Relaxed surfaces of Ti9Si5Te2 (P21/c)

Miller indices refer to the conventional cell with roughly a = 24.0 Å, b = 6.7 Å, c = 6.7 Å, beta = 100.5°. A slab's termination, or an adsorbate's site, needn't be the most stable one. Unless it was free, the lattice is the bulk crystal's, which may come from another functional.

A (100) slab (20 Si, 8 Te and 36 Ti atoms), relaxed in r2SCAN with the first 40 atoms held:
64
Lattice="6.6697 0 0 0 6.703 0 0 0 37.0627" pbc="T T F"
Ti 4.395 1.197 11.781
Ti 1.06 2.155 11.781
Ti 3.318 4.526 12.134
Ti 6.653 5.529 12.134
Si 2.187 0.2 12.859
Si 5.522 3.151 12.859
Si 1.148 3.552 13.836
Si 4.482 6.503 13.836
Ti 0.017 1.174 14.561
Ti 3.352 2.177 14.561
Ti 5.61 4.548 14.914
Ti 2.275 5.506 14.914
Si 1.988 0.9 16.411
Si 5.323 2.451 16.411
Ti 1.119 3.362 16.467
Si 3.616 4.139 16.497
Si 0.281 5.916 16.497
Ti 4.454 6.692 16.467
Ti 0.05 1.157 18.137
Ti 3.385 2.194 18.137
Ti 5.569 4.44 18.125
Ti 2.234 5.615 18.125
Te 1.16 3.37 19.345
Te 4.495 6.685 19.345
Te 1.134 0.014 20.588
Te 4.469 3.338 20.588
Ti 3.384 1.112 21.795
Ti 0.049 2.24 21.795
Ti 2.227 4.48 21.793
Ti 5.562 5.575 21.793
Ti 1.141 0 23.484
Si 5.329 0.852 23.454
Si 1.994 2.5 23.454
Ti 4.475 3.351 23.484
Si 0.287 4.207 23.457
Si 3.622 5.848 23.457
Ti 3.333 1.154 25.149
Ti 6.668 2.197 25.149
Ti 2.282 4.506 25.151
Ti 5.617 5.549 25.151
Te 2.169 0.024 7.265
Te 5.504 3.327 7.265
Ti 4.361 1.13 8.64
Ti 1.026 2.222 8.64
Ti 3.352 4.571 8.608
Ti 0.017 5.484 8.608
Ti 2.219 0.011 10.228
Si 6.376 0.777 10.197
Si 3.041 2.575 10.197
Ti 5.553 3.341 10.228
Si 1.356 4.247 10.289
Si 4.691 5.808 10.289
Ti 1.14 0 26.816
Ti 4.475 3.351 26.816
Si 5.319 0.847 26.851
Si 1.984 2.505 26.851
Si 0.297 4.197 26.851
Si 3.632 5.857 26.851
Ti 3.317 1.166 28.458
Ti 6.652 2.186 28.458
Ti 2.299 4.517 28.458
Ti 5.633 5.537 28.458
Te 1.14 0 29.791
Te 4.475 3.352 29.791

A (11-2) slab (80 Si, 32 Te and 144 Ti atoms), relaxed in r2SCAN:
256
Lattice="14.9735 0 0 -7.0171 23.6247 0 0 0 26.6158" pbc="T T F"
Te 11.666 5.899 7.316
Te 4.196 7.174 7.302
Si 5.111 20.601 7.354
Si 8.75 20.721 7.429
Ti 3.93 9.861 7.585
Si -2.458 13.418 7.597
Si 1.317 13.381 7.688
Ti 11.362 3.188 7.836
Si -2.468 10.039 7.821
Si 1.385 10.141 7.752
Si 11.867 0.613 7.898
Te 8.572 16.336 8.036
Te 1.159 17.682 7.959
Si 8.822 3.124 8.085
Ti 6.971 19.081 8.09
Si 4.862 3.062 8.2
Ti -0.543 14.981 8.171
Ti 6.824 22.406 8.187
Ti -0.639 11.765 8.375
Si 1.16 23.186 8.441
Te 8.426 7.354 8.522
Ti -0.537 8.572 8.467
Ti 3.463 19.124 8.486
Ti 0.998 20.608 8.51
Ti 6.819 4.7 8.625
Te 0.929 5.972 8.578
Ti 3.504 22.165 8.579
Ti -4.086 14.939 8.654
Ti 8.404 13.405 8.804
Ti -1.34 22.603 8.824
Ti 6.86 1.671 8.894
Ti 10.993 8.429 8.943
Ti 6.04 11.812 8.895
Ti 10.985 11.79 8.924
Ti 6.144 15.22 8.873
Ti -1.236 18.733 8.87
Ti 8.38 10.155 8.97
Ti -5.13 19.043 8.993
Ti -4.835 22.121 9.004
Ti 5.914 8.443 9.127
Ti 3.52 4.932 9.152
Ti 2.358 15.148 9.151
Si 0.88 0.626 9.288
Ti 13.591 1.776 9.305
Ti 0.979 3.275 9.314
Ti 13.382 4.904 9.259
Ti 2.516 8.442 9.384
Ti 2.513 11.864 9.409
Si -3.002 20.509 9.415
Ti 10.024 4.939 9.507
Ti 3.531 1.32 9.644
Si 8.053 20.725 9.702
Ti 10.01 1.364 9.769
Si 4.348 13.621 9.768
Te 5.358 17.708 9.841
Si 0.555 13.536 9.919
Te -2.166 16.403 9.867
Si 4.304 10.187 10.038
Ti 5.445 20.653 9.991
Si 0.638 10.172 10.058
Si 5.299 23.356 10.125
Ti -2.05 13.503 10.253
Si 2.757 20.608 10.348
Si 11.753 3.243 10.361
Si 8.148 3.336 10.366
Ti -2.008 10.241 10.447
Si -0.777 20.683 10.389
Te -1.985 7.37 10.522
Te 5.512 6.144 10.603
Si 10.286 13.554 10.583
Si 10.302 10.149 10.716
Si 6.61 13.573 10.662
Si 5.708 0.65 10.837
Ti 5.506 3.291 10.792
Si 6.589 10.218 10.811
Ti 0.918 18.857 10.832
Ti 8.435 15.341 10.937
Si 2.896 3.333 11.044
Ti 0.935 22.572 11.021
Si -0.9 3.381 11.136
Ti 8.407 11.909 11.318
Si -4.812 23.298 11.338
Ti 8.406 8.51 11.363
Te -5.012 17.75 11.441
Ti -2.447 18.933 11.4
Ti 7.453 18.952 11.418
Ti -4.989 20.641 11.413
Ti 7.5 22.61 11.383
Ti 0.995 5.082 11.508
Te 2.437 16.542 11.53
Ti -2.551 22.191 11.46
Ti -0.099 15.347 11.575
Ti 4.971 15.356 11.559
Ti 2.471 13.655 11.717
Ti 0.935 1.8 11.75
Ti -0.017 11.949 11.779
Ti 2.474 10.312 11.926
Ti 4.935 11.994 11.87
Ti 3.998 22.218 11.912
Te 9.909 6.219 11.986
Te 2.478 7.436 11.99
Ti -0.008 8.641 12.009
Ti 4.958 8.61 11.984
Ti 3.955 18.98 11.969
Ti 12.402 5.054 12.112
Ti -3.534 15.341 12.082
Ti 9.95 3.368 12.234
Ti 7.429 5.005 12.206
Ti 12.395 1.467 12.314
Ti 7.523 1.796 12.26
Ti -3.517 11.957 12.33
Si 9.769 0.706 12.368
Ti 11.451 8.609 12.474
Si 5.846 20.649 12.495
Ti 4.01 5.072 12.642
Si 2.025 20.673 12.612
Ti 3.996 1.49 12.754
Si -1.704 13.715 12.817
Si 9.54 13.748 12.849
Si -1.682 10.314 13.049
Si 9.541 10.261 13.034
Te 6.942 16.599 13.013
Te -0.556 17.811 13.03
Ti -0.547 20.67 12.958
Si -0.712 23.347 13.024
Ti 6.954 13.74 13.228
Si 8.135 20.756 13.239
Si 2.104 3.496 13.316
Si -3.179 20.606 13.3
Si 5.763 3.346 13.377
Ti 6.944 10.362 13.388
Si 14.611 0.755 13.592
Te -0.519 6.291 13.586
Te 6.956 7.503 13.603
Si 0.607 13.788 13.567
Si 4.357 13.841 13.582
Ti -0.528 3.432 13.658
Si 0.629 10.387 13.799
Si 4.358 10.354 13.767
Ti -5.071 22.612 13.862
Si 11.873 3.429 14.004
Ti -5.085 19.03 13.973
Si 8.052 3.453 14.121
Ti 2.447 15.493 14.142
Si 4.129 23.395 14.247
Ti 2.442 12.145 14.285
Ti 1.503 22.635 14.302
Ti 6.47 19.097 14.41
Ti 3.949 20.734 14.382
Ti 6.375 22.306 14.356
Ti 2.459 8.761 14.533
Ti 1.496 19.048 14.503
Ti 9.943 5.122 14.647
Ti -1.068 15.461 14.607
Ti 8.94 15.492 14.631
Te -3.553 16.666 14.626
Te 3.989 17.883 14.629
Ti 9.9 1.884 14.704
Ti 8.964 12.108 14.745
Ti -3.549 13.79 14.689
Ti -1.059 12.153 14.836
Ti 11.428 10.447 14.898
Ti -2.01 22.302 14.865
Ti -0.976 8.755 15.04
Te 11.461 7.56 15.086
Ti 8.927 8.746 15.056
Ti -2.07 19.02 15.108
Ti 6.398 1.492 15.233
Ti 1.475 1.911 15.156
Ti 3.914 3.461 15.203
Ti 1.372 5.169 15.216
Ti 6.446 5.15 15.198
Te 3.937 6.352 15.174
Si 3.737 0.804 15.278
Ti 5.491 12.193 15.298
Ti 5.492 15.592 15.253
Si -0.175 20.721 15.479
Ti 12.963 1.53 15.594
Si -3.971 20.769 15.572
Ti 5.464 8.761 15.678
Ti 12.98 5.245 15.784
Si 7.309 13.884 15.804
Ti 8.392 20.811 15.824
Si -6.783 23.452 15.779
Si 3.596 13.953 15.9
Si 3.613 10.548 16.033
Si 7.288 10.529 15.954
Te 8.387 17.958 16.013
Te 0.91 16.732 16.094
Si -0.298 3.419 16.227
Ti 0.933 13.861 16.169
Si 5.751 20.766 16.25
Si 11.141 3.494 16.268
Si 2.145 20.859 16.255
Ti 0.974 10.599 16.363
Si 8.599 0.746 16.491
Ti 8.453 3.449 16.624
Si -1.713 13.93 16.558
Si 9.594 13.915 16.578
Te 1.091 7.699 16.749
Si -1.63 10.566 16.697
Te 8.541 6.394 16.774
Si 9.551 10.481 16.847
Ti 3.888 22.738 16.846
Si 5.845 3.377 16.914
Ti -4.606 22.782 16.972
Ti 3.875 19.163 17.109
Si 1.927 3.593 17.201
Ti -3.588 12.238 17.207
Ti -3.591 15.66 17.232
Ti -2.054 20.827 17.302
Ti 0.307 22.326 17.311
Si -1.956 23.476 17.328
Ti 0.516 19.198 17.357
Ti 11.54 8.954 17.465
Ti 7.984 15.659 17.489
Ti -4.595 19.17 17.464
Ti 3.76 1.981 17.611
Ti 4.055 5.059 17.623
Ti 5.518 13.947 17.646
Ti 0.16 5.369 17.746
Ti 7.755 8.882 17.743
Ti 2.914 12.312 17.691
Ti 7.859 12.29 17.721
Ti 2.905 15.673 17.673
Ti 7.038 22.43 17.722
Ti 0.265 1.499 17.791
Ti 5.494 10.697 17.812
Ti 10.394 1.936 18.037
Ti 3.011 9.163 17.961
Te -2.005 18.13 18.037
Ti 7.079 19.402 17.991
Ti 12.9 3.494 18.105
Ti 10.435 4.978 18.129
Ti -0.539 15.53 18.148
Te 5.473 16.748 18.094
Si 12.738 0.916 18.175
Ti -0.436 12.337 18.241
Ti 7.074 1.695 18.429
Ti -0.532 9.121 18.445
Si -5.937 21.04 18.416
Ti 6.927 5.021 18.526
Si 5.076 20.978 18.531
Te 5.326 7.766 18.58
Te 12.739 6.42 18.657
Si 2.031 23.489 18.718
Si 1.393 14.063 18.795
Ti 2.536 20.914 18.78
Si -2.392 10.721 18.928
Si -2.46 13.961 18.863
Si 1.382 10.684 19.019
Ti 9.969 14.241 19.03
Si 5.149 3.381 19.187
Si 8.787 3.501 19.262
Te 9.702 16.928 19.314
Te 2.232 18.203 19.3

A (121) slab (80 Si, 32 Te and 144 Ti atoms), relaxed in r2SCAN:
256
Lattice="14.9289 0 0 -5.0473 24.1224 0 0 0 26.4345" pbc="T T F"
Te 8.047 6.78 7.332
Te 0.633 8.23 7.43
Si 4.569 10.948 7.375
Si 5.271 3.7 7.547
Si 1.249 3.919 7.506
Si 8.353 10.942 7.477
Ti 6.483 9.315 7.687
Ti 3.185 2.328 7.809
Te 11.271 17.197 7.817
Ti -1.014 21.495 7.85
Ti 10.943 14.511 7.909
Si 4.544 14.222 8.04
Si 8.407 14.16 8.015
Si -3.597 21.519 8.004
Te 3.621 18.728 8.052
Si 7.429 21.979 8.149
Si 12.489 0.588 8.247
Ti 3.003 9.269 8.236
Ti 9.179 20.212 8.183
Te 12.217 6.273 8.319
Ti -0.171 1.963 8.412
Ti 3.328 5.124 8.392
Ti -1.811 8.89 8.419
Ti 6.395 12.445 8.372
Si 4.127 0.062 8.48
Ti 10.098 1.548 8.579
Ti 0.474 10.847 8.599
Ti 12.405 3.495 8.653
Ti 9.376 8.937 8.688
Ti 6.02 19.996 8.737
Ti 6.315 1.656 8.921
Ti 3.053 12.338 8.941
Ti -1.937 12.395 8.903
Ti 6.465 15.555 8.904
Ti 1.039 19.548 8.944
Ti -0.2 5.277 9.046
Ti 9.718 5.334 9.021
Te 4.899 7.535 9.13
Ti 0.438 13.901 9.201
Te 0.472 16.747 9.171
Ti -2.448 19.439 9.192
Ti 3.438 21.29 9.188
Ti 9.475 23.166 9.244
Si 1.774 0.729 9.341
Ti 6.473 5.09 9.309
Si 3.282 23.83 9.34
Ti 9.512 12.21 9.41
Ti 0.899 22.727 9.439
Si 11.339 10.436 9.463
Ti 3.016 15.564 9.458
Si 8.252 3.302 9.583
Si 7.559 10.468 9.649
Ti -2.041 15.644 9.585
Te 7.924 18.117 9.553
Si 4.515 3.314 9.773
Ti 5.843 23.149 9.836
Ti 9.496 15.621 9.903
Ti 4.965 10.412 9.99
Ti -2.418 22.603 10.039
Ti 1.9 3.274 10.089
Si -4.37 20.922 10.174
Si 2.343 10.357 10.328
Si 7.628 13.781 10.28
Si 11.28 13.809 10.285
Si -0.65 20.886 10.258
Si 14.242 3.229 10.443
Si 10.518 3.302 10.361
Ti 0.439 8.602 10.4
Si -1.356 10.369 10.365
Te 1.902 6.131 10.569
Ti 4.985 13.659 10.637
Ti 7.933 20.918 10.597
Ti 12.283 1.577 10.652
Te 9.459 7.305 10.878
Si 5.297 20.891 10.903
Ti 6.89 8.449 11.048
Ti 11.993 8.442 10.965
Si -1.364 13.661 11.032
Si 2.34 13.663 10.96
Ti 3.439 19.066 10.994
Si 1.656 20.874 11.025
Si 6.505 0.329 11.148
Ti 3.903 1.126 11.075
Te 4.98 16.567 11.051
Ti 8.927 1.424 11.227
Ti 12.374 4.724 11.3
Ti 0.439 11.878 11.287
Ti 9.453 10.113 11.41
Te -2.491 17.736 11.387
Si 8.002 23.447 11.427
Ti 6.43 2.986 11.495
Ti 3.467 8.339 11.539
Ti 0.469 1.021 11.645
Ti 0.063 18.873 11.596
Ti 9.882 18.93 11.64
Ti 6.965 11.766 11.717
Ti 3.87 4.624 11.841
Ti 8.914 4.637 11.788
Ti 11.909 11.733 11.807
Ti 0.48 15.219 11.813
Ti 3.442 22.566 11.909
Te 6.398 5.786 12.05
Ti -2.523 20.537 12.03
Ti 9.45 13.408 12.108
Ti 6.463 18.812 12.071
Te -1.051 6.966 12.235
Si 10.802 0.142 12.277
Ti 3.484 11.656 12.294
Ti 9.92 22.091 12.29
Ti 0.459 4.504 12.368
Ti 6.902 15.036 12.396
Ti -2.979 15.088 12.447
Si -2.602 23.182 12.442
Si 1.567 9.812 12.519
Si 5.291 9.848 12.504
Ti -0.018 22.396 12.488
Si 2.28 2.712 12.566
Te 9.409 16.24 12.604
Si 13.495 2.724 12.668
Te 2.017 17.415 12.8
Ti 10.905 2.696 12.946
Ti -1.014 9.767 12.875
Ti 3.488 14.965 12.879
Ti 6.485 21.944 12.907
Si 4.548 20.236 13.079
Si 8.312 20.26 13.142
Si 11.329 9.634 13.2
Si 7.59 9.695 13.234
Si 5.301 13.194 13.201
Si 1.562 13.256 13.235
Si 4.579 2.629 13.293
Si 8.344 2.654 13.356
Ti 6.406 0.946 13.527
Ti 1.986 20.193 13.489
Te 10.875 5.475 13.635
Ti 9.403 7.925 13.555
Ti -1.024 13.122 13.559
Te 3.483 6.649 13.83
Si -0.604 20.165 13.767
Ti 12.909 0.493 13.946
Si 7.601 13.042 13.931
Si 11.324 13.078 13.916
Si 10.612 20.178 13.869
Ti 0.941 7.802 13.987
Ti 5.989 7.854 14.039
Si -4.483 23.83 13.993
Ti 2.971 0.799 14.144
Ti 9.407 11.233 14.141
Ti -2.497 18.386 14.066
Te -0.986 15.924 14.2
Si 2.089 22.748 14.157
Ti 3.441 9.482 14.327
Ti 0.485 2.353 14.405
Ti 6.428 4.078 14.364
Te 6.494 17.104 14.385
Ti 9.45 0.324 14.526
Ti 12.412 7.67 14.621
Ti 0.982 11.156 14.628
Ti 3.977 18.253 14.647
Ti 9.021 18.265 14.593
Ti 5.926 11.124 14.718
Ti 3.01 3.96 14.794
Ti 12.828 4.017 14.839
Ti -2.507 21.869 14.789
Ti 9.424 14.55 14.896
Ti 6.461 19.903 14.94
Te 0.453 5.154 15.048
Ti 3.439 12.776 15.024
Si -0.158 23.565 15.007
Ti 12.452 11.011 15.148
Ti 0.517 18.165 15.134
Ti 3.965 21.465 15.208
Si 6.386 22.561 15.287
Si 11.235 2.016 15.41
Ti 9.452 3.824 15.441
Te 7.911 6.322 15.384
Si -0.674 9.229 15.402
Ti 6.002 14.44 15.386
Ti 8.989 21.764 15.359
Si 7.595 1.998 15.532
Si 10.552 9.226 15.474
Ti 0.898 14.447 15.47
Te 3.432 15.585 15.556
Ti 4.959 1.971 15.838
Ti 7.907 9.231 15.797
Ti 0.609 21.312 15.782
Te 10.989 16.758 15.866
Ti -2.477 14.288 16.035
Si -1.35 19.661 15.991
Si 1.612 9.08 16.149
Si -0.682 12.521 16.07
Si 10.548 12.533 16.107
Si 2.374 19.588 16.073
Si 13.541 2.003 16.177
Si 5.263 9.109 16.155
Si 2.332 1.967 16.26
Ti -3.938 19.616 16.346
Ti 0.38 0.287 16.395
Ti 7.926 12.478 16.444
Ti 3.395 7.269 16.532
Ti 2.001 23.863 16.599
Si 8.376 19.575 16.661
Ti 0.004 7.245 16.849
Si 5.332 12.422 16.785
Te 4.967 4.773 16.881
Si 4.639 19.587 16.852
Ti 11.992 0.163 16.996
Ti 9.875 7.325 16.976
Ti 3.38 10.68 17.024
Si 1.553 12.454 16.972
Ti 6.419 17.8 17.126
Si -3.812 22.16 17.093
Si 4.562 23.182 17.095
Ti 9.453 1.6 17.247
Ti 0.41 3.451 17.243
Ti 12.453 8.988 17.234
Ti -1.631 23.846 17.191
Te 12.419 6.142 17.263
Te 7.992 15.355 17.305
Ti -1.837 17.613 17.388
Ti 3.173 17.556 17.413
Ti 11.852 3.342 17.49
Ti 6.426 7.335 17.53
Ti -0.101 10.495 17.531
Ti 9.839 10.552 17.493
Ti 6.576 21.234 17.514
Ti 6.871 2.894 17.698
Ti 3.515 13.953 17.746
Ti -2.512 12.043 17.835
Ti 0.486 19.394 17.782
Ti 2.793 21.342 17.856
Ti -0.226 13.999 18.015
Ti 9.563 17.766 18.042
Ti -1.867 20.926 18.023
Si 8.764 22.828 17.955
Ti 6.496 10.445 18.062
Te 0.675 16.617 18.115
Ti 9.888 13.62 18.198
Si 0.402 22.301 18.187
Si 5.462 0.91 18.286
Ti 3.712 2.677 18.251
Si 1.559 1.371 18.431
Te 9.27 4.161 18.383
Si 4.484 8.73 18.419
Si 8.347 8.668 18.395
Ti 1.948 8.378 18.525
Ti 13.905 1.395 18.585
Te 1.621 5.693 18.617
Ti 9.706 20.561 18.626
Ti 6.408 13.575 18.747
Si -3.287 18.97 18.929
Si 7.62 19.189 18.888
Si 4.539 11.947 18.957
Te -2.671 14.659 19.004
Si 8.323 11.942 19.06
Te 4.845 16.109 19.103

A (11-1) slab (60 Si, 24 Te and 108 Ti atoms), relaxed in r2SCAN with the first 100 atoms held:
192
Lattice="9.456 0 0 -1.6085 23.6611 0 0 0 30.4541" pbc="T T F"
Si 1.708 0.715 11.661
Si 6.304 13.764 11.832
Ti 8.624 5.048 11.994
Si 6.301 10.382 12.061
Ti 1.59 15.447 12.067
Ti 8.635 1.478 12.203
Ti 2.323 22.716 12.345
Ti 1.584 12.104 12.362
Ti 5.596 22.369 12.441
Si 3.995 3.441 12.53
Ti 1.605 8.749 12.533
Si 0.456 20.875 12.537
Ti 2.358 19.148 12.578
Ti 5.49 19.163 12.612
Si 7.511 20.79 12.563
Te -0.775 16.706 12.803
Te 3.933 16.705 12.783
Ti -0.781 13.816 12.986
Ti 3.947 13.816 12.986
Ti 3.947 10.491 13.214
Ti 8.675 10.491 13.214
Te 3.961 7.602 13.417
Te 8.67 7.601 13.398
Si 0.383 3.517 13.638
Ti 2.404 5.145 13.588
Ti 5.537 5.159 13.623
Si 7.439 3.432 13.664
Ti 6.29 15.558 13.667
Si 3.899 20.866 13.67
Ti 2.299 1.938 13.76
Ti 6.31 12.203 13.839
Ti 5.572 1.591 13.856
Ti -0.741 22.829 13.997
Ti 6.305 8.861 14.134
Si 1.594 13.925 14.139
Ti -0.73 19.259 14.207
Si 1.591 10.543 14.369
Si 6.186 23.593 14.54
Si 1.742 23.612 14.821
Si 3.987 3.519 14.931
Ti 1.588 20.98 14.888
Ti 6.301 20.979 14.873
Te 6.324 18.105 15.035
Ti 8.675 5.25 15.12
Te 1.622 18.107 15.061
Ti 0.037 15.662 15.219
Si 5.115 14.004 15.345
Si 7.529 14.007 15.338
Ti 3.161 15.667 15.255
Ti 8.723 2.054 15.444
Ti -0.029 12.316 15.454
Ti 3.219 12.314 15.463
Ti 3.923 22.577 15.473
Si 5.117 10.623 15.579
Si 7.531 10.626 15.573
Ti 0.029 8.964 15.663
Ti 3.153 8.968 15.698
Ti 3.971 19.381 15.798
Te 1.568 6.523 15.857
Te 6.322 6.525 15.882
Ti 1.602 3.65 16.03
Ti 6.345 3.651 16.044
Si -0.797 21.112 15.987
Si 1.448 1.018 16.096
Si 6.46 1.038 16.378
Si 1.599 14.087 16.548
Ti 3.92 5.371 16.711
Si 1.596 10.705 16.778
Ti 6.341 15.77 16.784
Ti 3.931 1.801 16.92
Ti 6.336 12.427 17.079
Ti 7.074 23.039 17.062
Si 8.747 3.764 17.247
Ti 0.891 22.692 17.158
Ti 6.356 9.072 17.25
Ti 0.786 19.486 17.329
Ti 7.109 19.471 17.295
Si 2.807 21.113 17.28
Si 5.207 21.198 17.254
Te -0.771 17.028 17.5
Te 3.976 17.029 17.519
Ti -0.757 14.139 17.703
Ti 3.971 14.139 17.703
Ti 3.971 10.814 17.931
Ti 8.699 10.814 17.931
Te 3.965 7.924 18.115
Te 8.713 7.925 18.134
Ti 0.832 5.482 18.339
Ti 7.156 5.468 18.305
Si 2.734 3.755 18.381
Si 5.135 3.84 18.355
Ti 1.585 15.881 18.384
Si -0.805 21.189 18.387
Ti 7.05 2.261 18.477
Ti 0.867 1.914 18.572
Ti 1.606 12.526 18.556
Ti 4.011 23.152 18.714
Ti 1.6 9.184 18.85
Si 6.345 14.248 18.856
Ti 4.022 19.582 18.923
Te -0.465 15.715 7.107
Ti 6.356 11.559 7.746
Te 3.831 16.155 7.69
Si 8.726 2.989 7.937
Ti 6.358 8.603 8.026
Ti 6.471 15.663 8.102
Te 8.795 7.291 8.166
Te 3.885 7.418 8.261
Ti -0.779 13.349 8.39
Ti 3.97 13.412 8.374
Ti 8.653 10.21 8.555
Ti 4.006 10.28 8.562
Si 5.064 3.335 8.894
Ti 7.203 4.753 8.909
Si 2.683 3.225 8.952
Ti 0.726 4.79 8.972
Ti 1.612 15.209 8.991
Ti 6.924 1.712 9.194
Ti 1.602 11.905 9.174
Ti 0.827 1.401 9.358
Si 6.333 13.54 9.377
Ti 1.628 8.47 9.494
Si 6.332 10.244 9.749
Te 1.227 17.936 9.749
Te 6.602 17.864 9.737
Si 1.25 23.151 9.744
Ti 3.786 22.731 9.805
Si 6.429 23.236 9.954
Si 8.687 3.199 10.295
Ti 3.856 18.187 10.339
Ti 6.309 20.59 10.312
Ti 1.575 20.657 10.252
Ti 3.905 5.036 10.362
Ti 4.77 15.332 10.442
Ti 7.895 15.326 10.458
Ti 3.947 1.691 10.582
Si 0.387 13.682 10.628
Si 2.805 13.691 10.634
Ti 4.691 8.622 10.844
Ti 7.914 8.568 10.848
Si 0.386 10.273 10.842
Ti 4.688 12 10.76
Ti 7.952 11.99 10.788
Ti -0.887 22.218 10.824
Si 2.789 10.301 10.852
Te 6.279 6.243 11.05
Te 1.54 6.235 11.148
Ti -0.784 19.068 11.218
Si 3.923 20.663 11.202
Ti 6.305 3.377 11.345
Ti 1.586 3.355 11.37
Si 6.12 0.776 11.49
Si 6.318 10.882 19.053
Si 3.119 0.315 19.173
Si 8.135 0.196 19.409
Ti 1.613 21.299 19.542
Ti 6.349 21.249 19.578
Si 8.723 3.929 19.691
Ti 3.974 5.576 19.744
Ti 4.752 15.887 19.925
Ti 7.927 15.874 19.94
Te 1.566 18.339 19.992
Ti 4.076 2.456 20.11
Ti 4.687 12.635 20.127
Ti 7.97 12.621 20.14
Si 0.433 14.338 20.084
Si 2.779 14.352 20.082
Te 6.386 18.301 20.135
Si 0.418 10.899 20.32
Si 2.776 10.929 20.315
Ti -0.734 23.006 20.279
Ti 8.759 6.348 20.424
Ti 4.74 9.355 20.356
Ti 7.854 9.37 20.366
Ti -0.734 19.8 20.475
Ti 6.34 4.104 20.601
Si 3.978 21.489 20.602
Ti 1.622 4.004 20.662
Si 6.2 1.469 21.005
Ti 8.875 1.89 21.116
Te 1.865 6.777 21.144
Si 1.957 1.514 21.172
Te 6.179 6.913 21.186
Si 6.331 14.376 21.196
Si 6.296 11.056 21.403
Ti 2.402 23.326 21.52
Ti 5.717 23.009 21.711
Ti 2.421 20.056 21.916
Ti 5.545 20.096 21.995
Si 7.621 21.448 22.041
Si 0.516 21.557 21.962
Si 3.928 21.746 22.983
